Relaxed structures: KSnS3

Biaxial strain was applied to KSnS3 in the (001) plane. Positive strain is tensile. Indices refer to the conventional cell of the ordered crystal (P-1). The atoms and the rest of the lattice relaxed, so that the only stress is the imposed one.

KSnS3 (P-1), relaxed in PBEsol (our DFT code):
{"group": "P-1", "cell": {"a": 6.604, "b": 6.618, "c": 7.718, "alpha": 64.98, "beta": 64.81, "gamma": 70.95}, "sites": [["K", "2i", 0.109, 0.1919, 0.6521], ["S", "2i", 0.0109, 0.3019, 0.2359], ["S", "2i", 0.3768, 0.8003, 0.9434], ["S", "2i", 0.4318, 0.6131, 0.3857], ["Sn", "2i", 0.2988, 0.4793, 0.9249]]}

KSnS3 (P-1), relaxed in r2SCAN+D3(BJ)-ATM (our DFT code):
{"group": "P-1", "cell": {"a": 6.355, "b": 6.612, "c": 7.657, "alpha": 66.09, "beta": 68.69, "gamma": 69.46}, "sites": [["K", "2i", 0.183, 0.1152, 0.6406], ["S", "2i", 0.1918, 0.6309, 0.0539], ["S", "2i", 0.3141, 0.0212, 0.2259], ["S", "2i", 0.3685, 0.5664, 0.6067], ["Sn", "2i", 0.4706, 0.3022, 0.9235]]}

KSnS3 (P-1), relaxed in WC (SIESTA):
{"group": "P-1", "cell": {"a": 6.51, "b": 6.653, "c": 7.759, "alpha": 64.88, "beta": 66.23, "gamma": 70.94}, "sites": [["K", "2i", 0.1938, 0.1125, 0.649], ["S", "2i", 0.1931, 0.6247, 0.0552], ["S", "2i", 0.3038, 0.0099, 0.2357], ["S", "2i", 0.3789, 0.5696, 0.6107], ["Sn", "2i", 0.4755, 0.3006, 0.9247]]}

KSnS3 (P-1), -1.5% biaxial strain in the (001) plane, relaxed in r2SCAN (our DFT code):
{"group": "P-1", "cell": {"a": 6.54, "b": 6.598, "c": 7.782, "alpha": 66.49, "beta": 66.0, "gamma": 70.52}, "sites": [["K", "2i", 0.1074, 0.1894, 0.6497], ["S", "2i", 0.02, 0.3081, 0.2277], ["S", "2i", 0.3719, 0.7994, 0.9464], ["S", "2i", 0.4341, 0.6175, 0.3875], ["Sn", "2i", 0.3008, 0.4771, 0.922]]}

KSnS3 (P-1), -1.5% biaxial strain in the (001) plane, relaxed in PBEsol (our DFT code):
{"group": "P-1", "cell": {"a": 6.505, "b": 6.518, "c": 7.727, "alpha": 66.19, "beta": 65.7, "gamma": 70.92}, "sites": [["K", "2i", 0.1087, 0.1911, 0.6512], ["S", "2i", 0.0156, 0.3062, 0.2335], ["S", "2i", 0.3715, 0.8042, 0.9488], ["S", "2i", 0.4299, 0.6153, 0.3879], ["Sn", "2i", 0.3003, 0.4779, 0.9227]]}

KSnS3 (P-1), -1.5% biaxial strain in the (001) plane, relaxed in r2SCAN+D3(BJ)-ATM (our DFT code):
{"group": "P-1", "cell": {"a": 6.246, "b": 6.517, "c": 7.664, "alpha": 67.1, "beta": 70.15, "gamma": 69.28}, "sites": [["K", "2i", 0.1769, 0.1159, 0.6379], ["S", "2i", 0.1873, 0.6369, 0.0487], ["S", "2i", 0.3209, 0.0255, 0.2239], ["S", "2i", 0.3644, 0.5681, 0.6031], ["Sn", "2i", 0.4679, 0.3038, 0.9211]]}

KSnS3 (P-1), -1.5% biaxial strain in the (001) plane, relaxed in WC (SIESTA):
{"group": "P-1", "cell": {"a": 6.418, "b": 6.554, "c": 7.775, "alpha": 65.7, "beta": 67.33, "gamma": 71.05}, "sites": [["K", "2i", 0.1922, 0.112, 0.6478], ["S", "2i", 0.1893, 0.6296, 0.0497], ["S", "2i", 0.3078, 0.014, 0.2333], ["S", "2i", 0.3773, 0.5716, 0.6084], ["Sn", "2i", 0.4742, 0.3021, 0.9223]]}

KSnS3 (P-1), -3% biaxial strain in the (001) plane, relaxed in r2SCAN (our DFT code):
{"group": "P-1", "cell": {"a": 6.441, "b": 6.497, "c": 7.796, "alpha": 67.69, "beta": 66.92, "gamma": 70.52}, "sites": [["K", "2i", 0.1086, 0.1872, 0.6476], ["S", "2i", 0.0242, 0.313, 0.2258], ["S", "2i", 0.3664, 0.8033, 0.9519], ["S", "2i", 0.4319, 0.6194, 0.3899], ["Sn", "2i", 0.3022, 0.4754, 0.9199]]}

KSnS3 (P-1), -3% biaxial strain in the (001) plane, relaxed in PBEsol (our DFT code):
{"group": "P-1", "cell": {"a": 6.406, "b": 6.419, "c": 7.739, "alpha": 67.45, "beta": 66.63, "gamma": 70.93}, "sites": [["K", "2i", 0.1102, 0.189, 0.6489], ["S", "2i", 0.0205, 0.3108, 0.2309], ["S", "2i", 0.3658, 0.8081, 0.9546], ["S", "2i", 0.4279, 0.6174, 0.3904], ["Sn", "2i", 0.3017, 0.4764, 0.9205]]}

KSnS3 (P-1), -3% biaxial strain in the (001) plane, relaxed in r2SCAN+D3(BJ)-ATM (our DFT code):
{"group": "P-1", "cell": {"a": 6.151, "b": 6.419, "c": 7.696, "alpha": 68.02, "beta": 71.09, "gamma": 69.28}, "sites": [["K", "2i", 0.1724, 0.1193, 0.6343], ["S", "2i", 0.1827, 0.6429, 0.0433], ["S", "2i", 0.3262, 0.0291, 0.2227], ["S", "2i", 0.364, 0.5715, 0.6012], ["Sn", "2i", 0.4658, 0.305, 0.919]]}

KSnS3 (P-1), -3% biaxial strain in the (001) plane, relaxed in WC (SIESTA):
{"group": "P-1", "cell": {"a": 6.32, "b": 6.454, "c": 7.794, "alpha": 66.56, "beta": 68.52, "gamma": 71.05}, "sites": [["K", "2i", 0.1892, 0.1134, 0.6454], ["S", "2i", 0.1852, 0.6357, 0.0439], ["S", "2i", 0.3121, 0.0189, 0.2308], ["S", "2i", 0.3753, 0.5741, 0.6057], ["Sn", "2i", 0.4725, 0.3038, 0.9198]]}

KSnS3 (P-1), -4.5% biaxial strain in the (001) plane, relaxed in r2SCAN (our DFT code):
{"group": "P-1", "cell": {"a": 6.341, "b": 6.398, "c": 7.815, "alpha": 68.87, "beta": 67.85, "gamma": 70.52}, "sites": [["K", "2i", 0.1113, 0.1836, 0.6446], ["S", "2i", 0.0286, 0.318, 0.224], ["S", "2i", 0.3605, 0.8075, 0.9574], ["S", "2i", 0.4294, 0.6212, 0.3923], ["Sn", "2i", 0.3036, 0.4735, 0.9178]]}

KSnS3 (P-1), -4.5% biaxial strain in the (001) plane, relaxed in PBEsol (our DFT code):
{"group": "P-1", "cell": {"a": 6.307, "b": 6.32, "c": 7.76, "alpha": 68.63, "beta": 67.52, "gamma": 70.92}, "sites": [["K", "2i", 0.1132, 0.1857, 0.6457], ["S", "2i", 0.0254, 0.3152, 0.2287], ["S", "2i", 0.3597, 0.8123, 0.9602], ["S", "2i", 0.4254, 0.6191, 0.3928], ["Sn", "2i", 0.3032, 0.4746, 0.9183]]}

KSnS3 (P-1), -4.5% biaxial strain in the (001) plane, relaxed in r2SCAN+D3(BJ)-ATM (our DFT code):
{"group": "P-1", "cell": {"a": 6.056, "b": 6.32, "c": 7.734, "alpha": 68.95, "beta": 71.88, "gamma": 69.26}, "sites": [["K", "2i", 0.1673, 0.1238, 0.6303], ["S", "2i", 0.1779, 0.6492, 0.0386], ["S", "2i", 0.3314, 0.0328, 0.2218], ["S", "2i", 0.3638, 0.5749, 0.5997], ["Sn", "2i", 0.4633, 0.3063, 0.9171]]}

KSnS3 (P-1), -4.5% biaxial strain in the (001) plane, relaxed in WC (SIESTA):
{"group": "P-1", "cell": {"a": 6.223, "b": 6.354, "c": 7.819, "alpha": 67.43, "beta": 69.65, "gamma": 71.05}, "sites": [["K", "2i", 0.185, 0.1163, 0.6421], ["S", "2i", 0.1809, 0.6425, 0.0382], ["S", "2i", 0.3166, 0.0239, 0.2286], ["S", "2i", 0.3735, 0.5768, 0.6032], ["Sn", "2i", 0.4703, 0.3054, 0.9174]]}

KSnS3 (P-1), -4.5% biaxial strain in the (001) plane, other dimensions held, relaxed in r2SCAN (our DFT code):
{"group": "P-1", "cell": {"a": 6.341, "b": 6.398, "c": 7.685, "alpha": 66.1, "beta": 65.95, "gamma": 70.52}, "sites": [["K", "2i", 0.1142, 0.1946, 0.643], ["S", "2i", 0.0214, 0.301, 0.2339], ["S", "2i", 0.3645, 0.8105, 0.9465], ["S", "2i", 0.4287, 0.6244, 0.3895], ["Sn", "2i", 0.3031, 0.4742, 0.9202]]}

KSnS3 (P-1), -4.5% biaxial strain in the (001) plane, other dimensions held, relaxed in PBEsol (our DFT code):
{"group": "P-1", "cell": {"a": 6.307, "b": 6.321, "c": 7.626, "alpha": 65.85, "beta": 65.7, "gamma": 70.92}, "sites": [["K", "2i", 0.1152, 0.1962, 0.6449], ["S", "2i", 0.0175, 0.2986, 0.2399], ["S", "2i", 0.3647, 0.8158, 0.9477], ["S", "2i", 0.425, 0.6237, 0.3899], ["Sn", "2i", 0.3024, 0.4751, 0.9209]]}

KSnS3 (P-1), -4.5% biaxial strain in the (001) plane, other dimensions held, relaxed in r2SCAN+D3(BJ)-ATM (our DFT code):
{"group": "P-1", "cell": {"a": 6.054, "b": 6.318, "c": 7.558, "alpha": 67.17, "beta": 70.1, "gamma": 69.3}, "sites": [["K", "2i", 0.1788, 0.1255, 0.6299], ["S", "2i", 0.1766, 0.6464, 0.047], ["S", "2i", 0.3161, 0.0279, 0.2287], ["S", "2i", 0.3584, 0.5756, 0.5998], ["Sn", "2i", 0.4633, 0.3066, 0.919]]}

KSnS3 (P-1), -4.5% biaxial strain in the (001) plane, other dimensions held, relaxed in WC (SIESTA):
{"group": "P-1", "cell": {"a": 6.222, "b": 6.354, "c": 7.664, "alpha": 65.75, "beta": 67.11, "gamma": 71.05}, "sites": [["K", "2i", 0.1953, 0.117, 0.6417], ["S", "2i", 0.1778, 0.6373, 0.051], ["S", "2i", 0.3013, 0.0165, 0.2394], ["S", "2i", 0.3678, 0.5764, 0.6057], ["Sn", "2i", 0.4701, 0.3047, 0.9204]]}
